Relaxed surfaces of Zr3C2O4Sc2 (P-3m1)

Miller indices refer to the conventional cell with roughly a = 3.3 Å, c = 13.1 Å. A slab's termination, or an adsorbate's site, needn't be the most stable one. Unless it was free, the lattice is the bulk crystal's, which may come from another functional.

A (0001) slab with H added as an adsorbate (8 C, 1 H, 16 O, 8 Sc and 12 Zr atoms), relaxed in r2SCAN with the first 24 atoms held:
45
Lattice="6.6656 0 0 -3.3328 5.7726 0 0 0 27.0775" pbc="T T F"
O 0 1.924 6.187
O 3.333 1.924 6.187
O -1.666 4.811 6.187
O 1.666 4.811 6.187
Sc 1.666 0.962 6.851
Sc 4.999 0.962 6.851
Sc 0 3.848 6.851
Sc 3.333 3.848 6.851
O 0 0 8.246
O 3.333 0 8.246
O -1.666 2.886 8.246
O 1.666 2.886 8.246
Zr 0 1.924 9.727
Zr 3.333 1.924 9.727
Zr -1.666 4.811 9.727
Zr 1.666 4.811 9.727
C 1.666 0.962 10.867
C 4.999 0.962 10.867
C 0 3.848 10.867
C 3.333 3.848 10.867
Zr 0 0 12.289
Zr 3.333 0 12.289
Zr -1.666 2.886 12.289
Zr 1.666 2.886 12.289
C 0 1.924 13.728
C 3.333 1.897 13.705
C -1.644 4.823 13.705
C 1.643 4.823 13.705
Zr 1.656 0.967 14.9
Zr 5.009 0.967 14.901
Zr 0 3.836 14.901
Zr 3.333 3.848 14.863
O 1.806 2.965 16.221
O 4.859 2.966 16.22
O 3.333 5.609 16.22
O -0.001 5.772 16.282
Sc 3.331 1.946 17.71
Sc -1.688 4.796 17.71
Sc 1.687 4.796 17.711
O 1.694 0.943 18.384
O 4.97 0.944 18.383
O 3.332 3.846 18.431
O -0.001 3.879 18.383
Sc -0.001 1.922 18.933
H -0.003 1.924 20.739

A (0001) slab with H added as an adsorbate (8 C, 1 H, 16 O, 8 Sc and 12 Zr atoms), relaxed in r2SCAN with the first 24 atoms held:
45
Lattice="6.6656 0 0 -3.3328 5.7726 0 0 0 27.0775" pbc="T T F"
O 0 1.924 6.187
O 3.333 1.924 6.187
O -1.666 4.811 6.187
O 1.666 4.811 6.187
Sc 1.666 0.962 6.851
Sc 4.999 0.962 6.851
Sc 0 3.848 6.851
Sc 3.333 3.848 6.851
O 0 0 8.246
O 3.333 0 8.246
O -1.666 2.886 8.246
O 1.666 2.886 8.246
Zr 0 1.924 9.727
Zr 3.333 1.924 9.727
Zr -1.666 4.811 9.727
Zr 1.666 4.811 9.727
C 1.666 0.962 10.867
C 4.999 0.962 10.867
C 0 3.848 10.867
C 3.333 3.848 10.867
Zr 0 0 12.289
Zr 3.333 0 12.289
Zr -1.666 2.886 12.289
Zr 1.666 2.886 12.289
C -0.008 1.929 13.71
C 3.34 1.929 13.708
C -1.667 4.802 13.708
C 1.666 4.811 13.672
Zr 4.999 0.937 14.832
Zr 1.666 0.962 14.845
Zr 0.022 3.862 14.832
Zr 3.311 3.861 14.832
O 0.096 0.055 16.4
O 3.232 0.058 16.398
O 1.667 2.775 16.4
O -1.666 2.886 16.375
Sc -0.057 1.957 17.621
Sc 3.392 1.959 17.621
Sc -1.667 4.742 17.621
Sc 1.665 4.811 17.687
O 5 0.963 18.388
O 0 3.848 18.388
O 3.332 3.849 18.389
O 1.666 0.962 18.651
H 1.661 0.965 19.613

A (0001) slab (8 C, 16 O, 8 Sc and 12 Zr atoms), relaxed in r2SCAN with the first 24 atoms held:
44
Lattice="6.6656 0 0 -3.3328 5.7726 0 0 0 27.0775" pbc="T T F"
O 0 1.924 6.187
O 3.333 1.924 6.187
O -1.666 4.811 6.187
O 1.666 4.811 6.187
Sc 1.666 0.962 6.851
Sc 4.999 0.962 6.851
Sc 0 3.848 6.851
Sc 3.333 3.848 6.851
O 0 0 8.246
O 3.333 0 8.246
O -1.666 2.886 8.246
O 1.666 2.886 8.246
Zr 0 1.924 9.727
Zr 3.333 1.924 9.727
Zr -1.666 4.811 9.727
Zr 1.666 4.811 9.727
C 1.666 0.962 10.867
C 4.999 0.962 10.867
C 0 3.848 10.867
C 3.333 3.848 10.867
Zr 0 0 12.289
Zr 3.333 0 12.289
Zr -1.666 2.886 12.289
Zr 1.666 2.886 12.289
C 0 1.924 13.71
C 3.333 1.924 13.71
C -1.666 4.81 13.71
C 1.667 4.81 13.71
Zr 3.333 3.848 14.85
Zr 1.666 0.962 14.851
Zr 4.999 0.962 14.851
Zr 0 3.848 14.851
O 0 0.001 16.329
O 3.333 0 16.332
O -1.666 2.886 16.329
O 1.666 2.886 16.329
Sc 0 1.924 17.726
Sc 3.333 1.924 17.725
Sc -1.666 4.811 17.725
Sc 1.666 4.811 17.725
O 1.666 0.962 18.391
O 5 0.962 18.391
O 0 3.848 18.39
O 3.333 3.848 18.389
